Relaxed structures from a DFT study of an interstitial N2 molecule in amorphous In-Ga oxide (In:Ga = 1:1)

They can include metastable forms and reference structures, such as a clean host or a free molecule. Learned potentials proposed many of the starting structures, and made any amorphous part.

A periodic cell (Ga36In36N2O108), relaxed in r2SCAN:
182
Lattice="13.3057 0 0 0 13.3057 0 0 0 13.3057" pbc="T T T"
O 11.563 10.83 0.049
In 10.996 12.909 0
In 8.736 6.213 0.094
O 10.237 7.686 0.307
In 0.532 1.612 0.546
O 2.222 5.849 0.477
O 5.262 2.695 0.558
O 8.049 4.185 0.732
In 5.973 8.304 0.732
O 6.626 6.256 0.817
Ga 11.852 4.092 0.876
O 5.993 10.402 0.864
Ga 9.177 2.765 1.074
In 2.883 7.635 1.068
Ga 2.225 11.031 1.224
Ga 7.891 0.011 1.303
O 12.598 5.705 1.337
Ga 3.581 2.803 1.429
O 9.455 12.443 1.411
O 12.04 0.652 1.479
In 12.873 9.648 1.483
O 1.797 9.273 1.575
O 9.309 9.615 1.813
O 0.488 11.474 1.773
O 0.034 3.234 1.932
O 8.038 1.693 1.996
O 10.556 3.513 2.001
In 1.185 5.058 2.042
O 1.241 0.737 2.342
O 4.546 7.915 2.32
O 6.439 12.991 2.348
O 9.195 6.273 2.386
O 3.436 11.794 2.42
O 4.027 1.366 2.509
Ga 9.905 7.992 2.489
In 7.152 5.286 2.624
O 11.79 8.22 2.609
Ga 12.799 12.732 2.614
O 2.863 3.947 2.651
Ga 9.734 11.169 2.703
In 6.066 1.813 2.793
In 5.514 11.19 2.836
Ga 2.812 0.127 3.131
O 5.603 3.899 3.051
O 11.459 11.407 3.292
O 1.085 6.673 3.464
In 13.146 2.081 3.683
O 8.275 3.883 3.737
O 6.247 9.351 3.679
In 10.162 4.671 3.781
Ga 12.624 7.123 3.834
O 8.377 11.303 3.946
Ga 4.081 4.34 3.993
N 0.565 9.829 4.047
Ga 5.109 7.766 4.087
O 11.987 5.454 4.208
O 6.587 6.609 4.237
O 12.7 0.142 4.316
O 9.316 8.466 4.278
O 3.776 6.112 4.433
N 0.91 10.785 4.447
Ga 7.82 9.601 4.568
O 6.795 1.53 4.748
O 11.46 2.923 4.817
O 5.772 12.081 4.839
O 2.458 0.269 4.893
O 1.018 3.202 4.949
Ga 2.13 6.624 5.028
In 7.693 12.995 4.999
Ga 11.517 12.08 5.139
Ga 7.631 3.071 5.245
O 4.008 3.225 5.448
O 12.133 7.968 5.438
O 10.042 13.284 5.354
O 9.106 5.635 5.622
O 1.678 8.302 5.729
Ga 10.474 8.712 5.724
Ga 10.574 1.667 5.835
Ga 7.298 5.985 5.798
O 4.552 8.311 5.798
O 10.545 10.534 5.819
In 12.894 4.41 5.875
O 3.072 11.054 6.021
In 2.4 2.044 6.09
O 6.596 4.297 6.137
O 9.003 2.55 6.317
O 1.079 5.86 6.331
Ga 3.081 9.305 6.31
O 7.848 9.742 6.381
O 12.728 11.878 6.53
In 4.657 12.284 6.498
In 1.449 12.45 6.522
O 0.798 1.125 7.122
In 0.129 7.75 7.097
O 7.865 12.85 7.092
In 4.849 3.938 7.234
O 11.63 5.557 7.212
Ga 9.861 5.973 7.234
In 9.245 11.304 7.228
O 3.248 0.233 7.346
O 9.722 7.845 7.274
O 6.899 6.859 7.397
O 11.23 2.007 7.573
O 3.798 5.696 7.627
In 4.739 7.476 7.866
Ga 7.696 8.69 7.925
O 0.202 3.871 7.986
O 3.079 3.016 8.076
O 3.022 8.766 8.112
O 1.146 10.989 8.135
Ga 12.99 2.071 8.165
O 12.235 9.126 8.209
Ga 12.52 11.043 8.248
In 9.419 2.764 8.358
O 5.9 9.069 8.433
O 5.588 11.908 8.353
In 2.085 4.898 8.562
O 9.094 4.888 8.591
O 10.804 11.774 8.586
O 5.461 1.234 8.747
Ga 6.926 13.268 8.656
O 8.826 10 8.847
Ga 12.328 5.378 8.914
O 0.548 6.497 8.896
O 5.99 4.182 9.022
O 7.861 1.699 9.124
In 3.393 1.188 9.181
Ga 2.102 9.92 9.236
In 10.427 8.464 9.262
In 7.26 5.782 9.421
Ga 5.287 10.478 9.425
O 8.205 7.705 9.639
Ga 6.268 2.551 9.741
O 11.026 6.513 9.81
O 12.993 1.383 9.851
O 3.55 10.69 10.108
O 12.084 4.101 10.236
O 12.979 11.591 10.236
O 7.743 12.655 10.213
O 2.858 6.534 10.29
In 9.61 11.478 10.321
O 5.727 7 10.396
O 9.844 2.759 10.46
O 1.049 9.023 10.477
O 2.258 13.267 10.505
O 1.795 3.914 10.636
Ga 1.199 7.216 10.557
Ga 0.416 13.193 10.671
In 10.043 4.868 10.795
O 4.18 2.171 10.938
Ga 6.987 8.323 10.931
O 6.206 9.992 10.941
O 10.758 9.585 10.997
In 8.549 1.096 11.304
In 11.547 1.889 11.315
O 10.418 13.256 11.273
Ga 0.201 4.335 11.412
O 8.01 5.313 11.438
O 6.83 2.498 11.517
Ga 4.246 6.586 11.469
Ga 3.193 11.932 11.46
O 0.153 6.153 11.637
In 12.766 10.085 11.602
Ga 3.19 3.504 11.768
O 4.842 12.553 11.949
O 4.518 4.807 12.006
O 8.696 11.123 12.202
O 13.004 0.444 12.303
In 5.363 1.17 12.438
In 6.646 11.414 12.398
O 7.712 8.241 12.631
O 12.728 3.207 12.682
In 6.417 4.287 12.745
O 10.661 5.129 12.796
O 4.293 7.863 12.78
O 2.088 11.387 12.753
O 7.226 0.155 12.888
O 9.875 1.749 13.005
In 12.05 6.845 13.027
O 13.1 8.603 12.999
In 9.681 9.57 12.991
O 2.438 2.622 13.279

A periodic cell (Ga36In36N2O108), relaxed in HSE06:
182
Lattice="13.3057 0 0 0 13.3057 0 0 0 13.3057" pbc="T T T"
O 2.417 2.636 0.009
O 11.562 10.824 0.034
In 10.999 12.891 0.005
In 8.721 6.213 0.087
O 10.221 7.682 0.291
O 5.248 2.667 0.534
O 2.218 5.882 0.493
In 0.526 1.611 0.556
O 8.031 4.192 0.716
In 5.971 8.296 0.725
O 6.636 6.268 0.836
Ga 11.847 4.084 0.873
O 5.997 10.388 0.878
Ga 9.16 2.775 1.056
In 2.895 7.651 1.074
Ga 2.22 11.049 1.241
Ga 7.883 0.022 1.284
O 12.603 5.69 1.311
Ga 3.589 2.793 1.44
O 9.443 12.445 1.4
O 12.044 0.63 1.459
O 1.796 9.281 1.541
In 12.885 9.636 1.454
O 9.328 9.625 1.808
O 0.473 11.458 1.793
O 0.027 3.23 1.938
O 8.014 1.704 1.967
O 10.535 3.527 1.981
In 1.185 5.058 2.022
O 1.239 0.735 2.34
O 4.55 7.932 2.321
O 6.433 12.992 2.326
O 9.193 6.286 2.385
O 3.431 11.801 2.445
O 4.028 1.376 2.544
Ga 9.906 8.001 2.485
O 2.862 3.955 2.643
In 7.137 5.288 2.623
O 11.794 8.221 2.59
Ga 12.784 12.728 2.619
Ga 9.725 11.181 2.702
In 6.067 1.803 2.805
In 5.516 11.206 2.841
O 5.594 3.89 3.044
Ga 2.804 0.136 3.149
O 11.437 11.434 3.309
O 1.067 6.671 3.44
In 13.164 2.082 3.691
O 8.271 3.907 3.737
O 6.238 9.38 3.706
In 10.152 4.686 3.757
Ga 12.612 7.123 3.827
Ga 4.073 4.346 3.987
N 0.558 9.835 4.045
O 8.379 11.315 3.956
Ga 5.114 7.782 4.082
O 11.961 5.463 4.203
O 6.572 6.608 4.235
O 12.687 0.161 4.306
O 9.317 8.488 4.271
O 3.756 6.115 4.434
N 0.913 10.776 4.456
Ga 7.821 9.615 4.577
O 6.842 1.532 4.733
O 11.47 2.929 4.795
O 5.778 12.112 4.844
O 2.42 0.289 4.903
O 1.003 3.18 4.987
Ga 2.106 6.637 5.002
In 7.706 12.996 5.021
Ga 7.646 3.083 5.247
Ga 11.513 12.099 5.151
O 10.049 0 5.363
O 12.121 7.97 5.428
O 3.987 3.254 5.46
O 9.092 5.639 5.629
O 1.68 8.31 5.731
Ga 10.467 8.717 5.723
Ga 10.585 1.689 5.822
Ga 7.292 5.984 5.793
O 4.535 8.323 5.785
O 10.551 10.539 5.838
In 12.884 4.414 5.863
O 3.078 11.072 6.04
In 2.41 2.049 6.109
O 6.581 4.297 6.119
O 9.023 2.575 6.316
O 1.015 5.897 6.275
Ga 3.068 9.322 6.309
O 7.862 9.721 6.39
O 12.739 11.9 6.531
In 4.676 12.268 6.511
In 1.464 12.468 6.549
In 0.123 7.749 7.075
O 7.88 12.816 7.096
O 0.855 1.126 7.195
In 4.837 3.982 7.224
O 11.607 5.493 7.212
Ga 9.856 5.962 7.239
In 9.253 11.279 7.247
O 3.302 0.253 7.338
O 9.739 7.832 7.272
O 6.88 6.854 7.39
O 11.258 2.032 7.554
O 3.779 5.71 7.663
In 4.733 7.488 7.816
Ga 7.689 8.68 7.938
O 0.241 3.882 7.994
O 3.117 3.023 8.102
O 3.038 8.79 8.107
O 1.149 10.993 8.136
Ga 13.008 2.089 8.178
O 12.248 9.118 8.198
Ga 12.526 11.039 8.236
O 5.616 11.874 8.344
In 9.457 2.771 8.352
O 5.895 9.045 8.452
In 2.107 4.877 8.642
O 9.08 4.879 8.594
O 10.809 11.744 8.599
Ga 6.949 13.241 8.661
O 5.488 1.174 8.846
Ga 12.339 5.377 8.9
O 0.558 6.493 8.882
O 8.837 9.979 8.851
O 6.007 4.17 8.996
O 7.897 1.698 9.079
In 3.414 1.187 9.186
In 10.437 8.459 9.248
Ga 2.102 9.923 9.238
In 7.252 5.78 9.426
Ga 5.279 10.463 9.431
O 8.186 7.695 9.632
Ga 6.337 2.547 9.697
O 11.013 6.504 9.775
O 12.97 1.378 9.855
O 3.548 10.692 10.113
O 12.083 4.112 10.225
O 12.998 11.589 10.246
O 7.804 12.667 10.195
O 2.841 6.514 10.322
In 9.62 11.465 10.33
O 5.733 6.976 10.428
O 9.863 2.749 10.454
O 1.049 9.019 10.471
O 2.262 13.255 10.48
Ga 1.186 7.214 10.551
O 1.786 3.919 10.673
Ga 0.423 13.2 10.671
In 10.046 4.865 10.784
Ga 6.978 8.314 10.933
O 6.206 9.989 10.943
O 4.128 2.141 10.977
O 10.755 9.573 10.984
In 8.564 1.087 11.301
In 11.546 1.873 11.327
O 10.424 13.239 11.301
Ga 0.177 4.343 11.417
O 8.012 5.298 11.43
O 6.834 2.484 11.488
Ga 4.244 6.57 11.483
Ga 3.201 11.942 11.462
O 0.128 6.16 11.627
In 12.746 10.074 11.577
Ga 3.18 3.486 11.8
O 4.858 12.54 11.949
O 4.517 4.79 12.021
O 8.678 11.084 12.184
O 13.021 0.464 12.3
In 5.374 1.16 12.402
In 6.638 11.389 12.42
O 7.697 8.23 12.63
O 12.71 3.209 12.681
In 6.416 4.259 12.727
O 10.648 5.142 12.779
O 4.296 7.851 12.79
O 2.121 11.435 12.783
O 7.228 0.138 12.866
O 9.856 1.756 12.993
In 12.035 6.841 13.03
O 13.067 8.602 12.976
In 9.686 9.568 12.992
